Relaxed crystal structures

Cs15NaPd8I16Cl32 (Imm2), relaxed in HSEsol:
{"group": "Imm2", "cell": {"a": 16.401, "b": 15.934, "c": 17.927}, "sites": [["Na", "2a", 0, 0, 0.9486], ["Cs", "2a", 0, 0, 0.2382], ["Cs", "2a", 0, 0, 0.4964], ["Cs", "2a", 0, 0, 0.7379], ["Cs", "2b", 0, 0.5, 0], ["Cs", "2b", 0, 0.5, 0.2505], ["Cs", "2b", 0, 0.5, 0.4998], ["Cs", "2b", 0, 0.5, 0.7492], ["Cs", "8e", 0.25, 0.2484, 0], ["Cs", "8e", 0.2474, 0.2494, 0.249], ["Pd", "4d", 0, 0.2331, 0.8773], ["Pd", "4d", 0, 0.2425, 0.3753], ["Pd", "4c", 0.2526, 0, 0.1253], ["Pd", "4c", 0.2506, 0, 0.6243], ["I", "4d", 0, 0.2491, 0.0494], ["I", "4d", 0, 0.2509, 0.2007], ["I", "4d", 0, 0.2491, 0.5483], ["I", "4d", 0, 0.2504, 0.6997], ["I", "4c", 0.2606, 0, 0.2983], ["I", "4c", 0.2609, 0, 0.4498], ["I", "4c", 0.2601, 0, 0.7994], ["I", "4c", 0.2612, 0, 0.9509], ["Cl", "8e", 0.097, 0.1306, 0.8819], ["Cl", "8e", 0.0979, 0.3349, 0.873], ["Cl", "8e", 0.0992, 0.1421, 0.374], ["Cl", "8e", 0.0979, 0.3441, 0.3756], ["Cl", "8e", 0.1547, 0.1015, 0.1253], ["Cl", "8e", 0.3513, 0.1011, 0.125], ["Cl", "8e", 0.1522, 0.1013, 0.6241], ["Cl", "8e", 0.3493, 0.1008, 0.6243]]}

Cs15AgPd8I16Cl32 (C2), relaxed in HSEsol:
{"group": "C2", "cell": {"a": 17.893, "b": 23.042, "c": 14.591, "beta": 128.16}, "sites": [["Ag", "2a", 0, 0.1041, 0], ["Cs", "2a", 0, 0.2657, 0], ["Cs", "2a", 0, 0.4997, 0], ["Cs", "2a", 0, 0.7523, 0], ["Cs", "2b", 0, -0.0009, 0.5], ["Cs", "2b", 0, 0.25, 0.5], ["Cs", "2b", 0, 0.4973, 0.5], ["Cs", "2b", 0, 0.7502, 0.5], ["Cs", "4c", 0.2365, -0.0055, -0.0011], ["Cs", "4c", 0.2512, 0.2519, -0.0013], ["Cs", "4c", 0.2506, -0.0025, 0.4997], ["Cs", "4c", 0.2533, 0.252, 0.5041], ["Pd", "4c", 0.0056, 0.1296, 0.2639], ["Pd", "4c", 0.5007, 0.1274, 0.2579], ["Pd", "4c", 0.7435, 0.8691, 0.7428], ["Pd", "4c", 0.248, 0.8721, 0.7476], ["I", "4c", 0.171, 0.1167, 0.2412], ["I", "4c", 0.8209, 0.1199, 0.2421], ["I", "4c", 0.6675, 0.1207, 0.2383], ["I", "4c", 0.3227, 0.1199, 0.239], ["I", "4c", 0.9259, 0.8807, 0.7585], ["I", "4c", 0.5782, 0.8784, 0.7549], ["I", "4c", 0.4246, 0.8795, 0.7518], ["I", "4c", 0.0744, 0.8782, 0.7531], ["Cl", "4c", 0.0065, 0.2286, 0.2587], ["Cl", "4c", 0.0046, 0.0308, 0.2662], ["Cl", "4c", 0.1088, 0.1302, 0.4613], ["Cl", "4c", 0.9, 0.1283, 0.0636], ["Cl", "4c", 0.5, 0.2266, 0.2562], ["Cl", "4c", 0.502, 0.0284, 0.2567], ["Cl", "4c", 0.602, 0.127, 0.4573], ["Cl", "4c", 0.402, 0.1271, 0.0592], ["Cl", "4c", 0.7412, 0.9681, 0.7416], ["Cl", "4c", 0.7464, 0.7699, 0.7438], ["Cl", "4c", 0.8414, 0.8685, 0.9415], ["Cl", "4c", 0.6461, 0.8699, 0.5438], ["Cl", "4c", 0.247, 0.971, 0.7453], ["Cl", "4c", 0.2501, 0.7728, 0.7513], ["Cl", "4c", 0.3453, 0.8746, 0.9466], ["Cl", "4c", 0.149, 0.8714, 0.5487]]}

Cs15CuPd8I16Cl32 (Cm), relaxed in HSEsol:
{"group": "Im", "cell": {"a": 16.259, "b": 16.188, "c": 17.958, "beta": 89.21}, "sites": [["Cu", "2a", 0.1354, 0, 0.9818], ["Cs", "2a", 0.9938, 0, 0.2342], ["Cs", "2a", -0.0005, 0, 0.5], ["Cs", "2a", 0.9908, 0, 0.7581], ["Cs", "2a", 0.5064, 0, 0.0001], ["Cs", "2a", 0.5008, 0, 0.2505], ["Cs", "2a", 0.5001, 0, 0.4996], ["Cs", "2a", 0.5022, 0, 0.7473], ["Cs", "4b", 0.2501, 0.2579, 0.0021], ["Cs", "4b", 0.2462, 0.2516, 0.2497], ["Cs", "4b", 0.7503, 0.2469, 0], ["Cs", "4b", 0.7498, 0.2464, 0.2474], ["Pd", "2a", 0.2523, 0, 0.873], ["Pd", "2a", 0.2513, 0, 0.3767], ["Pd", "2a", 0.7391, 0, 0.8701], ["Pd", "2a", 0.7443, 0, 0.373], ["Pd", "4b", 0.0011, 0.2555, 0.1254], ["Pd", "4b", 0.0006, 0.2533, 0.6256], ["I", "2a", 0.2552, 0, 0.0649], ["I", "2a", 0.2435, 0, 0.2176], ["I", "2a", 0.2442, 0, 0.5531], ["I", "2a", 0.2471, 0, 0.704], ["I", "2a", 0.7609, 0, 0.0457], ["I", "2a", 0.7536, 0, 0.1965], ["I", "2a", 0.7557, 0, 0.5475], ["I", "2a", 0.7536, 0, 0.6992], ["I", "4b", -0.0028, 0.2443, 0.2986], ["I", "4b", -0.0041, 0.2461, 0.4501], ["I", "4b", -0.0017, 0.245, 0.8007], ["I", "4b", -0.0049, 0.2431, 0.9517], ["Cl", "4b", 0.1503, 0.0986, 0.8894], ["Cl", "4b", 0.3501, 0.0997, 0.8678], ["Cl", "4b", 0.8376, 0.1002, 0.868], ["Cl", "4b", 0.6405, 0.1004, 0.873], ["Cl", "4b", 0.152, 0.0996, 0.3793], ["Cl", "4b", 0.3504, 0.0999, 0.3766], ["Cl", "4b", 0.844, 0.0991, 0.3723], ["Cl", "4b", 0.6455, 0.1003, 0.3734], ["Cl", "4b", 0.0999, 0.1547, 0.123], ["Cl", "4b", 0.1017, 0.3541, 0.1235], ["Cl", "4b", 0.9, 0.1582, 0.128], ["Cl", "4b", 0.9024, 0.3557, 0.1259], ["Cl", "4b", 0.0996, 0.1535, 0.6262], ["Cl", "4b", 0.1001, 0.3529, 0.6247], ["Cl", "4b", 0.9017, 0.1533, 0.6264], ["Cl", "4b", 0.9009, 0.3526, 0.6251]]}

Cs15NaPd8I16Cl32 (C2), relaxed in HSEsol:
{"group": "C2", "cell": {"a": 17.898, "b": 22.964, "c": 14.383, "beta": 127.27}, "sites": [["Na", "2a", 0, 0.056, 0], ["Cs", "2a", 0, 0.2602, 0], ["Cs", "2a", 0, 0.5023, 0], ["Cs", "2a", 0, 0.7507, 0], ["Cs", "2b", 0, -0.0057, 0.5], ["Cs", "2b", 0, 0.2507, 0.5], ["Cs", "2b", 0, 0.4977, 0.5], ["Cs", "2b", 0, 0.7509, 0.5], ["Cs", "4c", 0.2482, 0.9992, 0.0062], ["Cs", "4c", 0.2509, 0.2504, -0.0001], ["Cs", "4c", 0.2512, 0.9945, 0.4978], ["Cs", "4c", 0.2509, 0.2515, 0.5008], ["Pd", "4c", -0.0057, 0.1255, 0.2253], ["Pd", "4c", 0.4956, 0.1261, 0.2385], ["Pd", "4c", 0.7421, 0.8717, 0.7412], ["Pd", "4c", 0.2454, 0.8741, 0.7441], ["I", "4c", 0.1893, 0.1229, 0.2712], ["I", "4c", 0.8377, 0.1228, 0.2674], ["I", "4c", 0.6872, 0.122, 0.2697], ["I", "4c", 0.3375, 0.1244, 0.2636], ["I", "4c", 0.9275, 0.8773, 0.7634], ["I", "4c", 0.5774, 0.8759, 0.7554], ["I", "4c", 0.4261, 0.8765, 0.7566], ["I", "4c", 0.0753, 0.8786, 0.7562], ["Cl", "4c", -0.0043, 0.2239, 0.2492], ["Cl", "4c", -0.0036, 0.0277, 0.1971], ["Cl", "4c", 0.0882, 0.1133, 0.4232], ["Cl", "4c", 0.8988, 0.1368, 0.0272], ["Cl", "4c", 0.4965, 0.2256, 0.2408], ["Cl", "4c", 0.4967, 0.0267, 0.2403], ["Cl", "4c", 0.5963, 0.1258, 0.4374], ["Cl", "4c", 0.3949, 0.126, 0.0388], ["Cl", "4c", 0.7401, 0.9712, 0.7408], ["Cl", "4c", 0.745, 0.7723, 0.742], ["Cl", "4c", 0.8393, 0.8713, 0.94], ["Cl", "4c", 0.6446, 0.8719, 0.5416], ["Cl", "4c", 0.2436, 0.9734, 0.7422], ["Cl", "4c", 0.2477, 0.7746, 0.7471], ["Cl", "4c", 0.3432, 0.8759, 0.9433], ["Cl", "4c", 0.1469, 0.8729, 0.5444]]}

Cs15LiPd8I16Cl32 (C2), relaxed in HSEsol:
{"group": "C2", "cell": {"a": 17.885, "b": 23.024, "c": 14.448, "beta": 127.64}, "sites": [["Li", "2a", 0, 0.0931, 0], ["Cs", "2a", 0, 0.2637, 0], ["Cs", "2a", 0, 0.5019, 0], ["Cs", "2a", 0, 0.7524, 0], ["Cs", "2b", 0, 0.9989, 0.5], ["Cs", "2b", 0, 0.2513, 0.5], ["Cs", "2b", 0, 0.4983, 0.5], ["Cs", "2b", 0, 0.75, 0.5], ["Cs", "4c", 0.2389, 0.9953, -0.0006], ["Cs", "4c", 0.2505, 0.2507, -0.0007], ["Cs", "4c", 0.25, 0.9969, 0.4984], ["Cs", "4c", 0.252, 0.2514, 0.5022], ["Pd", "4c", 0.0054, 0.1302, 0.2541], ["Pd", "4c", 0.5012, 0.1283, 0.2529], ["Pd", "4c", 0.7425, 0.8692, 0.742], ["Pd", "4c", 0.2466, 0.872, 0.7461], ["I", "4c", 0.1745, 0.1181, 0.2479], ["I", "4c", 0.8251, 0.1192, 0.248], ["I", "4c", 0.6735, 0.1205, 0.2475], ["I", "4c", 0.324, 0.1197, 0.2423], ["I", "4c", 0.9267, 0.8811, 0.7614], ["I", "4c", 0.5774, 0.879, 0.7546], ["I", "4c", 0.4251, 0.8802, 0.7544], ["I", "4c", 0.0742, 0.879, 0.7535], ["Cl", "4c", 0.0049, 0.2293, 0.252], ["Cl", "4c", 0.0031, 0.0314, 0.2554], ["Cl", "4c", 0.0998, 0.13, 0.4521], ["Cl", "4c", 0.9109, 0.1298, 0.0527], ["Cl", "4c", 0.5009, 0.2275, 0.2526], ["Cl", "4c", 0.5014, 0.0292, 0.252], ["Cl", "4c", 0.6012, 0.1275, 0.4526], ["Cl", "4c", 0.4018, 0.1281, 0.0535], ["Cl", "4c", 0.7408, 0.9683, 0.7414], ["Cl", "4c", 0.7448, 0.77, 0.7427], ["Cl", "4c", 0.8396, 0.8685, 0.9412], ["Cl", "4c", 0.646, 0.8703, 0.5426], ["Cl", "4c", 0.2457, 0.971, 0.7444], ["Cl", "4c", 0.2485, 0.7726, 0.7493], ["Cl", "4c", 0.3442, 0.8742, 0.9456], ["Cl", "4c", 0.1478, 0.8715, 0.5467]]}

Cs15LiPd8I16Cl32 (Cm), relaxed in HSEsol:
{"group": "Im", "cell": {"a": 16.425, "b": 15.978, "c": 17.903, "beta": 91.3}, "sites": [["Li", "2a", 0.1011, 0, 0.9883], ["Cs", "2a", -0.0053, 0, 0.2363], ["Cs", "2a", 0.0009, 0, 0.4988], ["Cs", "2a", 0.9917, 0, 0.7559], ["Cs", "2a", 0.5091, 0, -0.004], ["Cs", "2a", 0.5031, 0, 0.2488], ["Cs", "2a", 0.5055, 0, 0.4976], ["Cs", "2a", 0.5006, 0, 0.7477], ["Cs", "4b", 0.2525, 0.2524, -0.0013], ["Cs", "4b", 0.248, 0.2529, 0.2518], ["Cs", "4b", 0.7475, 0.2475, 0.0005], ["Cs", "4b", 0.7493, 0.251, 0.2497], ["Pd", "2a", 0.2385, 0, 0.1132], ["Pd", "2a", 0.2433, 0, 0.6239], ["Pd", "2a", 0.74, 0, 0.1286], ["Pd", "2a", 0.7451, 0, 0.6261], ["Pd", "4b", 0.0029, 0.2397, 0.8775], ["Pd", "4b", 0.004, 0.2449, 0.3743], ["I", "2a", 0.2618, 0, 0.2983], ["I", "2a", 0.2618, 0, 0.4491], ["I", "2a", 0.2596, 0, 0.7918], ["I", "2a", 0.2684, 0, 0.9445], ["I", "2a", 0.7467, 0, 0.3004], ["I", "2a", 0.7493, 0, 0.4523], ["I", "2a", 0.7464, 0, 0.8023], ["I", "2a", 0.7523, 0, 0.9537], ["I", "4b", -0.0108, 0.2513, 0.0478], ["I", "4b", -0.0048, 0.2506, 0.1994], ["I", "4b", -0.0081, 0.2509, 0.5488], ["I", "4b", -0.0079, 0.2521, 0.7004], ["Cl", "4b", 0.0947, 0.1308, 0.8881], ["Cl", "4b", 0.8973, 0.1481, 0.8742], ["Cl", "4b", 0.1067, 0.3355, 0.876], ["Cl", "4b", 0.9116, 0.3469, 0.8697], ["Cl", "4b", 0.1026, 0.1442, 0.3734], ["Cl", "4b", 0.9052, 0.1445, 0.3726], ["Cl", "4b", 0.1016, 0.3467, 0.375], ["Cl", "4b", 0.9058, 0.3458, 0.3745], ["Cl", "4b", 0.1391, 0.0982, 0.0938], ["Cl", "4b", 0.3358, 0.1005, 0.1297], ["Cl", "4b", 0.8374, 0.1015, 0.1313], ["Cl", "4b", 0.6421, 0.1015, 0.1256], ["Cl", "4b", 0.1453, 0.1013, 0.6246], ["Cl", "4b", 0.3422, 0.1002, 0.6222], ["Cl", "4b", 0.8436, 0.1006, 0.6272], ["Cl", "4b", 0.6469, 0.1012, 0.6254]]}

Cs11LiPd6I12Cl24 (P1), relaxed in HSEsol:
{"group": "P1", "cell": {"a": 12.007, "b": 13.562, "c": 13.524, "alpha": 115.2, "beta": 68.32, "gamma": 116.23}, "sites": [["Li", "1a", 0.8762, -0.0268, 0.2805], ["Cs", "1a", 0.3341, 0.2893, 0.8699], ["Cs", "1a", 0.6664, 0.458, 0.3749], ["Cs", "1a", -0.0008, 0.6234, 0.8708], ["Cs", "1a", 0.3301, 0.7892, 0.374], ["Cs", "1a", 0.6622, 0.9583, 0.8759], ["Cs", "1a", 0.0024, 0.8794, 0.623], ["Cs", "1a", 0.326, 0.052, 0.1381], ["Cs", "1a", 0.684, 0.2112, 0.618], ["Cs", "1a", 0.0005, 0.3768, 0.1258], ["Cs", "1a", 0.3282, 0.5361, 0.6209], ["Cs", "1a", 0.649, 0.6869, 0.1115], ["Pd", "1a", 0.9969, -0.0002, -0.004], ["Pd", "1a", 0.3414, 0.167, 0.501], ["Pd", "1a", 0.6674, 0.333, -0.0008], ["Pd", "1a", 0, 0.5089, 0.5005], ["Pd", "1a", 0.3299, 0.6669, 0.0014], ["Pd", "1a", 0.6651, 0.8289, 0.497], ["I", "1a", 0.7735, 0.0616, 0.1754], ["I", "1a", 0.1034, 0.224, 0.665], ["I", "1a", 0.4317, 0.3872, 0.1721], ["I", "1a", 0.7706, 0.5598, 0.6716], ["I", "1a", 0.1063, 0.7297, 0.1679], ["I", "1a", 0.4372, 0.8896, 0.6752], ["I", "1a", 0.2308, 0.9445, 0.8285], ["I", "1a", 0.5635, 0.1104, 0.3318], ["I", "1a", 0.8978, 0.2746, 0.8238], ["I", "1a", 0.2238, 0.4361, 0.3285], ["I", "1a", 0.561, 0.6097, 0.8253], ["I", "1a", 0.9, 0.7829, 0.3266], ["Cl", "1a", 0.9898, 0.9014, 0.1025], ["Cl", "1a", 0.3395, 0.0665, 0.6012], ["Cl", "1a", 0.6677, 0.235, 0.1008], ["Cl", "1a", -0.0011, 0.412, 0.6034], ["Cl", "1a", 0.3277, 0.5648, 0.1004], ["Cl", "1a", 0.6596, 0.7296, 0.5987], ["Cl", "1a", 0.0001, 0.0973, 0.8934], ["Cl", "1a", 0.3442, 0.2687, 0.402], ["Cl", "1a", 0.6671, 0.4301, 0.8966], ["Cl", "1a", 0.0021, 0.6074, 0.3978], ["Cl", "1a", 0.3314, 0.7677, 0.9022], ["Cl", "1a", 0.6726, 0.9288, 0.3916], ["Cl", "1a", 0.131, 0.1651, 0.0923], ["Cl", "1a", 0.4713, 0.3327, 0.6021], ["Cl", "1a", 0.7995, 0.5002, 0.0978], ["Cl", "1a", 0.1343, 0.6739, 0.5984], ["Cl", "1a", 0.4638, 0.8314, 0.1007], ["Cl", "1a", 0.7949, 0.9931, 0.5988], ["Cl", "1a", 0.8634, 0.8336, 0.8987], ["Cl", "1a", 0.2105, 0.0009, 0.4011], ["Cl", "1a", 0.5349, 0.1671, 0.9015], ["Cl", "1a", 0.8663, 0.3442, 0.4023], ["Cl", "1a", 0.1984, 0.5021, 0.9007], ["Cl", "1a", 0.5331, 0.6644, 0.3962]]}

Cs15NaPd8I16Cl32 (Cm), relaxed in HSEsol:
{"group": "Im", "cell": {"a": 16.346, "b": 16.037, "c": 17.909, "beta": 90.94}, "sites": [["Na", "2a", 0.0768, 0, 0.9894], ["Cs", "2a", 0.9957, 0, 0.2415], ["Cs", "2a", 0.0007, 0, 0.4994], ["Cs", "2a", 0.993, 0, 0.7526], ["Cs", "2a", 0.5064, 0, 0.9979], ["Cs", "2a", 0.5025, 0, 0.2493], ["Cs", "2a", 0.503, 0, 0.4985], ["Cs", "2a", 0.5006, 0, 0.7486], ["Cs", "4b", 0.2515, 0.2522, 0.9992], ["Cs", "4b", 0.248, 0.2511, 0.2504], ["Cs", "4b", 0.749, 0.2478, 0.0001], ["Cs", "4b", 0.7491, 0.2502, 0.2497], ["Pd", "2a", 0.244, 0, 0.1189], ["Pd", "2a", 0.2456, 0, 0.6244], ["Pd", "2a", 0.7424, 0, 0.128], ["Pd", "2a", 0.7459, 0, 0.6257], ["Pd", "4b", 0.0018, 0.243, 0.8765], ["Pd", "4b", 0.003, 0.2461, 0.3746], ["I", "2a", 0.2575, 0, 0.2965], ["I", "2a", 0.2589, 0, 0.4477], ["I", "2a", 0.2574, 0, 0.7935], ["I", "2a", 0.2664, 0, 0.9456], ["I", "2a", 0.7477, 0, 0.3001], ["I", "2a", 0.7492, 0, 0.4519], ["I", "2a", 0.7472, 0, 0.8019], ["I", "2a", 0.752, 0, 0.9532], ["I", "4b", 0.9926, 0.2494, 0.0485], ["I", "4b", 0.9962, 0.2502, 0.2], ["I", "4b", 0.9947, 0.2497, 0.5488], ["I", "4b", 0.9946, 0.2507, 0.7004], ["Cl", "4b", 0.0963, 0.137, 0.8841], ["Cl", "4b", 0.8984, 0.1485, 0.8741], ["Cl", "4b", 0.1044, 0.3403, 0.8758], ["Cl", "4b", 0.9078, 0.3478, 0.871], ["Cl", "4b", 0.1019, 0.1456, 0.3745], ["Cl", "4b", 0.9037, 0.146, 0.3738], ["Cl", "4b", 0.1013, 0.3472, 0.3749], ["Cl", "4b", 0.9044, 0.3466, 0.3742], ["Cl", "4b", 0.1444, 0.0995, 0.1088], ["Cl", "4b", 0.3427, 0.1002, 0.1266], ["Cl", "4b", 0.8404, 0.101, 0.1304], ["Cl", "4b", 0.6439, 0.101, 0.1254], ["Cl", "4b", 0.147, 0.1008, 0.6253], ["Cl", "4b", 0.3447, 0.1001, 0.6224], ["Cl", "4b", 0.8448, 0.1003, 0.6264], ["Cl", "4b", 0.6472, 0.1008, 0.6252]]}

Cs15AgPd8I16Cl32 (Cm), relaxed in HSEsol:
{"group": "Im", "cell": {"a": 16.472, "b": 15.972, "c": 17.906, "beta": 91.78}, "sites": [["Ag", "2a", 0.1079, 0, 0.9839], ["Cs", "2a", 0.9961, 0, 0.2368], ["Cs", "2a", 0.0021, 0, 0.4998], ["Cs", "2a", 0.9896, 0, 0.7578], ["Cs", "2a", 0.513, 0, 0.9948], ["Cs", "2a", 0.5032, 0, 0.2473], ["Cs", "2a", 0.5073, 0, 0.4965], ["Cs", "2a", 0.5019, 0, 0.7469], ["Cs", "4b", 0.2521, 0.2518, 1.0005], ["Cs", "4b", 0.2477, 0.2507, 0.2511], ["Cs", "4b", 0.7481, 0.2478, 0.0006], ["Cs", "4b", 0.7509, 0.2495, 0.25], ["Pd", "2a", 0.2419, 0, 0.1204], ["Pd", "2a", 0.2438, 0, 0.6259], ["Pd", "2a", 0.7403, 0, 0.1292], ["Pd", "2a", 0.7449, 0, 0.6266], ["Pd", "4b", 0.0033, 0.2412, 0.8774], ["Pd", "4b", 0.0054, 0.2448, 0.3744], ["I", "2a", 0.2589, 0, 0.2938], ["I", "2a", 0.2654, 0, 0.4451], ["I", "2a", 0.2601, 0, 0.7892], ["I", "2a", 0.2753, 0, 0.942], ["I", "2a", 0.7477, 0, 0.3006], ["I", "2a", 0.7514, 0, 0.4526], ["I", "2a", 0.7474, 0, 0.8026], ["I", "2a", 0.7553, 0, 0.9539], ["I", "4b", 0.9896, 0.2499, 0.0485], ["I", "4b", 0.995, 0.2511, 0.2001], ["I", "4b", 0.9925, 0.2496, 0.5491], ["I", "4b", 0.9936, 0.2511, 0.7007], ["Cl", "4b", 0.0945, 0.1318, 0.8889], ["Cl", "4b", 0.8973, 0.1504, 0.874], ["Cl", "4b", 0.1076, 0.3361, 0.8763], ["Cl", "4b", 0.913, 0.3489, 0.8686], ["Cl", "4b", 0.1034, 0.1437, 0.3751], ["Cl", "4b", 0.9065, 0.1449, 0.3733], ["Cl", "4b", 0.1032, 0.3464, 0.3745], ["Cl", "4b", 0.9078, 0.346, 0.3733], ["Cl", "4b", 0.1426, 0.0999, 0.1084], ["Cl", "4b", 0.3401, 0.1004, 0.1272], ["Cl", "4b", 0.8374, 0.1015, 0.1319], ["Cl", "4b", 0.6427, 0.1017, 0.1259], ["Cl", "4b", 0.1461, 0.1013, 0.6273], ["Cl", "4b", 0.3423, 0.1002, 0.6217], ["Cl", "4b", 0.8432, 0.1006, 0.6281], ["Cl", "4b", 0.647, 0.1013, 0.6254]]}

Cs15AgPd8I16Cl32 (Imm2), relaxed in HSEsol:
{"group": "Imm2", "cell": {"a": 16.449, "b": 15.919, "c": 17.979}, "sites": [["Ag", "2a", 0, 0, 0.9164], ["Cs", "2a", 0, 0, 0.2324], ["Cs", "2a", 0, 0, 0.4924], ["Cs", "2a", 0, 0, 0.7275], ["Cs", "2b", 0, 0.5, 0.0006], ["Cs", "2b", 0, 0.5, 0.2508], ["Cs", "2b", 0, 0.5, 0.4994], ["Cs", "2b", 0, 0.5, 0.7487], ["Cs", "8e", 0.25, 0.2479, 0.0009], ["Cs", "8e", 0.2469, 0.2494, 0.2495], ["Pd", "4d", 0, 0.2332, 0.8775], ["Pd", "4d", 0, 0.2435, 0.3755], ["Pd", "4c", 0.2564, 0, 0.1264], ["Pd", "4c", 0.2526, 0, 0.6242], ["I", "4d", 0, 0.2457, 0.0503], ["I", "4d", 0, 0.2489, 0.2008], ["I", "4d", 0, 0.2466, 0.5477], ["I", "4d", 0, 0.2482, 0.6988], ["I", "4c", 0.2595, 0, 0.2989], ["I", "4c", 0.2605, 0, 0.45], ["I", "4c", 0.2589, 0, 0.8007], ["I", "4c", 0.2596, 0, 0.9517], ["Cl", "8e", 0.0962, 0.1303, 0.8831], ["Cl", "8e", 0.0978, 0.3348, 0.8726], ["Cl", "8e", 0.0989, 0.1429, 0.3736], ["Cl", "8e", 0.0978, 0.3451, 0.3758], ["Cl", "8e", 0.1591, 0.1019, 0.1286], ["Cl", "8e", 0.3545, 0.1014, 0.1245], ["Cl", "8e", 0.1545, 0.1014, 0.6233], ["Cl", "8e", 0.3509, 0.101, 0.6248]]}
